Relaxed structures: Cmcm Zr3AlN(010) on Pm-3m ZrRu(110)

3 cells of Zr3AlN(010) on 6 of ZrRu(110), with [100] along [2-21]; the film is strained by +2.5% and −3.2% in the plane and +0.6% along its normal. The learned potential PET-MAD placed the film on the substrate, for up to three pairs of terminations. DFT then relaxed up to 6 Å on each side of the interface, with the rest of the substrate held and the rest of the film rigid, and the same atoms of each slab alone.

The interface (12 Al, 12 N, 30 Ru and 66 Zr atoms), relaxed in r2SCAN+rVV10:
120
Lattice="3.2541 9.204 0 -9.7623 0 0 0 0 35.84" pbc="T T F"
Zr -9.756 0 7.097
Zr -6.502 0 7.097
Zr -3.248 0 7.097
Zr -6.502 4.602 7.097
Zr -3.248 4.602 7.097
Zr 0.007 4.602 7.097
Ru -8.128 2.298 7.345
Ru -4.874 2.298 7.345
Ru -1.62 2.298 7.345
Ru -4.874 6.9 7.345
Ru -1.62 6.9 7.345
Ru 1.634 6.9 7.345
Zr -6.502 2.301 9.413
Zr -3.248 2.301 9.413
Zr 0.006 2.301 9.413
Ru -4.882 4.6 9.432
Ru -1.628 4.6 9.432
Ru 1.627 4.6 9.432
Zr -6.502 6.904 9.413
Zr -3.248 6.904 9.413
Zr 0.006 6.904 9.413
Ru -4.882 9.202 9.432
Ru -1.628 9.202 9.432
Ru 1.626 9.202 9.432
Zr -6.508 0 11.752
Zr -3.254 0 11.752
Zr 0 0 11.752
Ru -8.135 2.301 11.752
Ru -4.881 2.301 11.752
Ru -1.627 2.301 11.752
Zr -6.508 4.602 11.752
Zr -3.254 4.602 11.752
Zr 0 4.602 11.752
Ru -4.881 6.903 11.752
Ru -1.627 6.903 11.752
Ru 1.627 6.903 11.752
Ru -1.607 0.001 14.006
Zr -3.267 2.297 14.028
Zr 0.013 2.306 14.028
Ru -4.917 4.604 14.05
Ru -1.647 4.601 14.006
Zr 0 6.903 14.04
Ru -4.845 9.201 14.049
Ru -4.87 0.035 14.054
Zr -6.508 2.301 14.118
Ru -8.146 4.568 14.054
Zr -6.509 6.842 14.075
Zr -3.252 6.964 14.075
Ru -1.627 2.302 16.246
Zr -3.4 4.66 16.224
Ru -1.609 6.895 16.22
Ru 1.607 6.91 16.22
Zr -6.364 9.147 16.222
Zr -3.072 0.042 16.304
Zr -0.181 4.562 16.307
Ru -8.145 2.317 16.408
Ru -4.871 2.284 16.409
Zr -6.443 0.017 16.525
Zr -6.573 4.585 16.524
Ru -4.886 6.904 16.631
Zr -0.036 1.81 18.661
Zr -3.207 2.778 18.66
Zr -2.179 6.02 18.716
Zr 2.193 7.767 18.713
Zr 1.229 4.801 18.847
Zr -1.218 8.988 18.844
Zr -6.502 2.294 19.242
Zr -5.363 5.368 19.476
Zr -4.388 8.42 19.474
N -0.037 0.032 20.104
N -4.344 1.531 20.148
N -8.662 3.054 20.149
N -3.204 4.553 20.106
N -7.563 6.133 20.216
N -2.189 7.657 20.215
Zr -2.163 0.738 20.768
Zr -1.079 3.847 20.771
Zr 0.006 6.895 20.845
Zr -5.274 0.143 21.643
Zr -8.8 1.389 21.556
Zr -4.204 3.196 21.556
Zr -7.731 4.442 21.644
Zr -3.118 6.248 21.602
Zr -6.632 7.541 21.602
Al -6.502 2.293 23.141
Al -1.621 2.292 23.065
Al -0.54 5.341 23.103
Al -5.414 5.359 23.122
Al -4.336 8.43 23.122
Al 0.553 8.449 23.102
Zr -0.311 0.104 24.466
Zr -4.016 1.413 24.465
Zr 0.774 3.172 24.466
Zr -2.931 4.481 24.465
Zr 1.858 6.24 24.466
Zr -1.847 7.549 24.465
Zr -7.042 0.758 25.491
Zr -5.958 3.826 25.491
Zr -4.873 6.894 25.491
N -9.212 1.524 25.945
N -3.791 3.06 25.944
N -8.127 4.592 25.945
N -2.706 6.128 25.944
N -7.043 7.66 25.945
N -1.621 9.196 25.944
Zr -1.62 2.292 26.352
Zr -0.536 5.36 26.352
Zr 0.549 8.428 26.352
Zr -4.649 1.638 27.437
Zr -8.35 2.946 27.436
Zr -3.564 4.705 27.437
Zr -7.266 6.014 27.436
Zr -2.48 7.774 27.437
Zr -6.181 9.082 27.436
Al -2.162 0.755 28.668
Al -1.078 3.823 28.668
Al 0.007 6.891 28.668
Al -7.047 0.758 28.765
Al -5.962 3.826 28.765
Al -4.878 6.894 28.765

The strained slab of Cmcm Zr3AlN(010) alone (12 Al, 12 N and 36 Zr atoms), relaxed in r2SCAN+rVV10:
60
Lattice="3.2541 9.204 0 -9.7623 0 0 0 0 23.04" pbc="T T F"
Zr 0.038 1.707 6.545
Zr -3.275 2.879 6.545
Zr 1.123 4.775 6.545
Zr -2.191 5.947 6.545
Zr 2.207 7.843 6.545
Zr -1.106 9.015 6.545
Zr -6.5 2.293 7.408
Zr -5.415 5.361 7.408
Zr -4.33 8.429 7.408
N -0.03 0.005 7.889
N -4.292 1.513 7.889
N 1.055 3.073 7.889
N -3.207 4.581 7.889
N 2.139 6.141 7.889
N -2.123 7.649 7.889
Zr -2.161 0.759 8.505
Zr -1.076 3.827 8.505
Zr 0.008 6.895 8.505
Zr -5.241 0.123 9.378
Zr -8.842 1.395 9.378
Zr -4.157 3.191 9.378
Zr -7.757 4.463 9.378
Zr -3.072 6.259 9.378
Zr -6.672 7.531 9.378
Al -6.499 2.293 10.844
Al -1.618 2.293 10.833
Al -5.415 5.361 10.844
Al -0.533 5.361 10.833
Al -4.33 8.429 10.844
Al 0.552 8.429 10.833
Zr -0.308 0.104 12.213
Zr -4.013 1.414 12.212
Zr 0.777 3.172 12.213
Zr -2.928 4.482 12.212
Zr 1.861 6.24 12.213
Zr -1.843 7.55 12.212
Zr -7.039 0.758 13.238
Zr -5.955 3.826 13.238
Zr -4.87 6.894 13.238
N -9.209 1.525 13.691
N -3.788 3.06 13.691
N -8.124 4.593 13.691
N -2.703 6.128 13.691
N -7.039 7.66 13.691
N -1.618 9.196 13.691
Zr -1.617 2.292 14.099
Zr -0.533 5.36 14.099
Zr 0.552 8.428 14.099
Zr -4.646 1.638 15.184
Zr -8.347 2.946 15.183
Zr -3.561 4.706 15.184
Zr -7.262 6.014 15.183
Zr -2.477 7.774 15.184
Zr -6.178 9.082 15.183
Al -2.159 0.755 16.415
Al -1.075 3.823 16.415
Al 0.01 6.891 16.415
Al -7.044 0.759 16.512
Al -5.959 3.827 16.512
Al -4.875 6.895 16.512

The interface (12 Al, 12 N, 30 Ru and 66 Zr atoms), relaxed in r2SCAN+rVV10:
120
Lattice="3.2541 9.204 0 -9.7623 0 0 0 0 34.56" pbc="T T F"
Zr -9.756 0 6.721
Zr -6.502 0 6.721
Zr -3.248 0 6.721
Zr -6.502 4.602 6.721
Zr -3.248 4.602 6.721
Zr 0.007 4.602 6.721
Ru -8.128 2.298 6.969
Ru -4.874 2.298 6.969
Ru -1.62 2.298 6.969
Ru -4.874 6.9 6.969
Ru -1.62 6.9 6.969
Ru 1.634 6.9 6.969
Zr -6.502 2.301 9.037
Zr -3.248 2.301 9.037
Zr 0.006 2.301 9.037
Zr -6.502 6.904 9.037
Zr -3.248 6.904 9.037
Zr 0.006 6.904 9.037
Ru -4.882 4.6 9.056
Ru -1.628 4.6 9.056
Ru 1.627 4.6 9.056
Ru -4.882 9.202 9.056
Ru -1.628 9.202 9.056
Ru 1.626 9.202 9.056
Zr -6.508 0 11.376
Zr -3.254 0 11.376
Zr 0 0 11.376
Ru -8.135 2.301 11.376
Ru -4.881 2.301 11.376
Ru -1.627 2.301 11.376
Zr -6.508 4.602 11.376
Zr -3.254 4.602 11.376
Zr 0 4.602 11.376
Ru -4.881 6.903 11.376
Ru -1.627 6.903 11.376
Ru 1.627 6.903 11.376
Zr -0.002 2.278 13.613
Ru -1.632 4.612 13.643
Zr -3.26 6.913 13.64
Ru -8.137 0.002 13.661
Ru -4.865 0.004 13.699
Zr -6.497 2.277 13.669
Zr -3.259 2.3 13.684
Ru -8.111 4.599 13.658
Ru -4.894 4.596 13.68
Zr -6.514 6.91 13.698
Zr 0.004 6.917 13.672
Ru 1.616 9.195 13.697
Ru -1.588 2.366 15.831
Ru -8.19 2.262 15.862
Zr 0.107 4.564 15.867
Ru -1.68 6.863 15.874
Ru -4.858 6.966 15.89
Zr -0.055 0.038 16.028
Zr -6.511 4.525 15.998
Zr -3.366 4.648 15.969
Zr -3.205 9.184 16.001
Zr 0.025 9.194 16.046
Ru -4.89 2.276 16.107
Ru 1.677 6.896 16.097
Al -0.287 6.929 17.848
Al -2.824 2.145 17.902
Al -6.957 2.4 17.974
Al -1.53 4.527 17.962
Al -5.981 6.385 18.01
Al -4.872 8.953 18.232
Zr 0.052 2.067 19.042
Zr -5.233 0.444 19.054
Zr 1.463 4.995 19.113
Zr -3.263 6.704 19.054
Zr 2.051 8.298 19.11
Zr -4.731 3.784 19.186
Zr -2.725 1.372 20.521
Zr -0.525 7.363 20.535
N 0.575 3.574 20.641
Zr -1.64 4.345 20.565
N -0.541 0.578 20.659
N -4.917 2.09 20.678
N -3.822 5.184 20.663
N 1.668 6.675 20.677
N -2.692 8.189 20.662
Zr -7.048 2.783 21.08
Zr -5.972 5.977 21.083
Zr -4.872 8.981 21.132
Zr -5.165 0.448 22.165
Zr -0.246 2.161 22.17
Zr -4.105 3.53 22.175
Zr 0.856 5.215 22.151
Zr -3.009 6.596 22.17
Zr 1.91 8.312 22.175
Al -2.708 1.312 23.513
Al -1.624 4.38 23.513
Al -0.539 7.448 23.513
Al -7.59 1.31 23.576
Al -6.505 4.378 23.576
Al -5.421 7.446 23.576
Zr -0.18 0.415 25.029
Zr -5.245 2.205 25.037
Zr 0.904 3.483 25.029
Zr -4.161 5.273 25.037
Zr 1.989 6.551 25.029
Zr -3.076 8.341 25.037
Zr -2.166 2.844 25.817
Zr -1.082 5.912 25.817
Zr 0.003 8.98 25.817
N -5.346 0.517 26.518
N -0.078 2.104 26.512
N -4.261 3.585 26.518
N 1.007 5.172 26.512
N -3.177 6.653 26.518
N 2.091 8.24 26.512
Zr -7.599 1.312 26.974
Zr -6.515 4.38 26.974
Zr -5.43 7.448 26.974
Zr -1.118 0.749 27.871
Zr -4.303 1.878 27.876
Zr -0.034 3.817 27.871
Zr -3.218 4.946 27.876
Zr 1.051 6.885 27.871
Zr -2.133 8.014 27.876

The strained slab of Cmcm Zr3AlN(010) alone (12 Al, 12 N and 36 Zr atoms), relaxed in r2SCAN+rVV10:
60
Lattice="3.2541 9.204 0 -9.7623 0 0 0 0 23.04" pbc="T T F"
Al -7.041 2.831 6.465
Al -5.957 5.899 6.465
Al -4.872 8.967 6.465
Al -2.161 2.831 6.66
Al -1.076 5.899 6.66
Al 0.008 8.967 6.66
Zr -5.778 0.659 7.857
Zr 0.372 1.934 7.855
Zr -4.693 3.728 7.857
Zr 1.456 5.002 7.855
Zr -3.608 6.795 7.857
Zr 2.541 8.07 7.855
Zr -2.703 1.297 8.913
Zr -1.618 4.365 8.913
Zr -0.534 7.433 8.913
N -0.527 0.527 9.318
N -4.88 2.067 9.32
N 0.558 3.595 9.318
N -3.795 5.135 9.32
N 1.643 6.663 9.318
N -2.71 8.203 9.32
Zr -7.042 2.831 9.829
Zr -5.957 5.899 9.829
Zr -4.873 8.967 9.829
Zr -5.097 0.416 10.822
Zr -0.309 2.178 10.82
Zr -4.013 3.484 10.822
Zr 0.776 5.246 10.82
Zr -2.928 6.552 10.822
Zr 1.861 8.314 10.82
Al -7.583 1.296 12.214
Al -2.702 1.298 12.151
Al -6.499 4.364 12.214
Al -1.617 4.366 12.151
Al -5.414 7.432 12.214
Al -0.532 7.434 12.151
Zr -0.174 0.401 13.667
Zr -5.239 2.191 13.675
Zr 0.911 3.469 13.667
Zr -4.154 5.259 13.675
Zr 1.996 6.537 13.667
Zr -3.069 8.327 13.675
Zr -2.159 2.83 14.456
Zr -1.075 5.898 14.456
Zr 0.01 8.966 14.456
N -5.339 0.504 15.156
N -0.071 2.091 15.15
N -4.255 3.572 15.156
N 1.014 5.159 15.15
N -3.17 6.64 15.156
N 2.098 8.226 15.15
Zr -7.593 1.298 15.612
Zr -6.508 4.366 15.612
Zr -5.423 7.434 15.612
Zr -1.111 0.735 16.509
Zr -4.296 1.864 16.514
Zr -0.027 3.804 16.509
Zr -3.211 4.932 16.514
Zr 1.058 6.872 16.509
Zr -2.127 8 16.514

The interface (12 Al, 12 N, 30 Ru and 66 Zr atoms), relaxed in r2SCAN+rVV10:
120
Lattice="3.2541 9.204 0 -9.7623 0 0 0 0 35.84" pbc="T T F"
Zr -9.756 0 6.887
Zr -6.502 0 6.887
Zr -3.248 0 6.887
Zr -6.502 4.602 6.887
Zr -3.248 4.602 6.887
Zr 0.007 4.602 6.887
Ru -8.128 2.298 7.136
Ru -4.874 2.298 7.136
Ru -1.62 2.298 7.136
Ru -4.874 6.9 7.136
Ru -1.62 6.9 7.136
Ru 1.634 6.9 7.136
Zr -6.502 2.301 9.203
Zr -3.248 2.301 9.203
Zr 0.006 2.301 9.203
Ru -4.882 4.6 9.223
Ru -1.628 4.6 9.223
Ru 1.627 4.6 9.223
Zr -6.502 6.904 9.203
Zr -3.248 6.904 9.203
Zr 0.006 6.904 9.203
Ru -4.882 9.202 9.223
Ru -1.628 9.202 9.223
Ru 1.626 9.202 9.223
Zr -6.508 0 11.542
Zr -3.254 0 11.542
Zr 0 0 11.542
Ru -8.135 2.301 11.542
Ru -4.881 2.301 11.542
Ru -1.627 2.301 11.542
Zr -6.508 4.602 11.542
Zr -3.254 4.602 11.542
Zr 0 4.602 11.542
Ru -4.881 6.903 11.542
Ru -1.627 6.903 11.542
Ru 1.627 6.903 11.542
Ru -8.075 0 13.809
Ru -1.626 0.016 13.774
Zr -0.001 2.301 13.752
Ru -8.138 4.585 13.775
Ru -1.689 4.601 13.809
Zr -6.486 6.874 13.793
Zr -0.024 6.931 13.793
Zr -6.473 2.244 13.901
Zr -3.292 2.358 13.899
Ru -4.878 4.604 13.877
Ru -1.633 9.202 13.876
Zr -3.255 6.903 13.983
Zr -0.154 4.601 15.931
Zr -6.357 9.203 15.931
Ru -8.104 2.308 16.032
Ru -1.665 2.294 16.029
Ru 1.626 6.904 15.955
Zr -3.233 0.025 16.091
Zr -6.535 4.577 16.095
Ru -4.863 6.902 16.213
Ru -1.649 6.904 16.214
Ru -4.884 2.301 16.38
Zr -3.41 4.648 16.554
Zr -3.103 9.157 16.556
Al -0.007 2.298 17.803
Al 1.238 5.528 18.012
Al 2.004 8.29 18.012
Zr -6.043 6.23 18.748
Zr -0.478 7.584 18.748
Zr -2.54 1.501 18.774
Zr -7.242 3.109 18.776
Zr -8.445 0.11 18.891
Zr -1.326 4.495 18.891
Zr -3.26 6.905 19.616
Zr -5.44 0.765 19.784
Zr -4.337 3.843 19.782
N -3.321 0.014 20.32
N -7.562 1.538 20.349
N -2.215 3.07 20.348
N -6.456 4.594 20.32
N -1.142 6.17 20.34
N -5.379 7.641 20.341
Zr -0.007 2.303 20.806
Zr 1.1 5.365 20.83
Zr 2.139 8.447 20.83
Zr -3.078 1.655 21.777
Zr -6.699 2.953 21.777
Zr -1.992 4.738 21.791
Zr -5.611 6.016 21.77
Zr -0.911 7.795 21.77
Zr -4.531 9.073 21.793
Al -5.429 0.771 23.244
Al -0.548 0.769 23.177
Al -4.345 3.839 23.244
Al 0.536 3.837 23.177
Al -3.26 6.907 23.244
Al 1.621 6.905 23.177
Zr -7.931 1.651 24.629
Zr -1.852 2.954 24.629
Zr -6.846 4.719 24.629
Zr -0.767 6.022 24.629
Zr -5.762 7.787 24.629
Zr 0.317 9.09 24.629
Zr -4.888 2.302 25.635
Zr -3.803 5.37 25.635
Zr -2.719 8.438 25.635
N -2.735 1.541 26.089
N -7.046 3.064 26.089
N -1.65 4.609 26.089
N -5.961 6.132 26.089
N -0.566 7.677 26.089
N -4.876 9.2 26.089
Zr -0.552 0.77 26.503
Zr 0.532 3.838 26.503
Zr 1.617 6.906 26.503
Zr -3.572 0.114 27.575
Zr -7.293 1.426 27.572
Zr -2.487 3.182 27.575
Zr -6.209 4.494 27.572
Zr -1.403 6.25 27.575
Zr -5.124 7.562 27.572
Al -4.895 2.305 28.969
Al -3.81 5.373 28.969
Al -2.725 8.441 28.969

The strained slab of Cmcm Zr3AlN(010) alone (12 Al, 12 N and 36 Zr atoms), relaxed in r2SCAN+rVV10:
60
Lattice="3.2541 9.204 0 -9.7623 0 0 0 0 25.6" pbc="T T F"
Al -0.009 2.303 7.041
Al 1.077 5.374 7.042
Al 2.161 8.44 7.042
Zr -8.49 0.126 8.452
Zr -2.373 1.414 8.452
Zr -7.406 3.194 8.452
Zr -1.287 4.482 8.451
Zr -6.32 6.262 8.452
Zr -0.204 7.55 8.452
Zr -5.431 0.77 9.545
Zr -4.346 3.838 9.544
Zr -3.261 6.906 9.545
N -3.255 0.002 9.902
N -7.608 1.538 9.901
N -2.17 3.07 9.901
N -6.523 4.606 9.901
N -1.085 6.137 9.901
N -5.439 7.674 9.901
Zr -0.008 2.304 10.378
Zr 1.076 5.372 10.378
Zr 2.161 8.44 10.378
Zr -3.063 1.66 11.403
Zr -6.715 2.948 11.402
Zr -1.978 4.728 11.402
Zr -5.631 6.016 11.403
Zr -0.893 7.796 11.403
Zr -4.546 9.084 11.403
Al -5.43 0.771 12.836
Al -0.549 0.77 12.768
Al -4.346 3.839 12.836
Al 0.535 3.838 12.768
Al -3.261 6.907 12.836
Al 1.62 6.906 12.768
Zr -7.932 1.651 14.22
Zr -1.853 2.955 14.22
Zr -6.847 4.72 14.22
Zr -0.768 6.023 14.22
Zr -5.763 7.787 14.22
Zr 0.316 9.091 14.22
Zr -4.889 2.302 15.227
Zr -3.804 5.37 15.227
Zr -2.72 8.438 15.227
N -2.736 1.541 15.681
N -7.047 3.065 15.68
N -1.651 4.609 15.681
N -5.962 6.133 15.68
N -0.567 7.677 15.681
N -4.877 9.201 15.68
Zr -0.553 0.77 16.094
Zr 0.531 3.838 16.094
Zr 1.616 6.906 16.094
Zr -3.573 0.115 17.167
Zr -7.294 1.426 17.164
Zr -2.488 3.183 17.167
Zr -6.21 4.494 17.164
Zr -1.404 6.251 17.167
Zr -5.125 7.562 17.164
Al -4.896 2.306 18.56
Al -3.811 5.374 18.56
Al -2.726 8.442 18.56
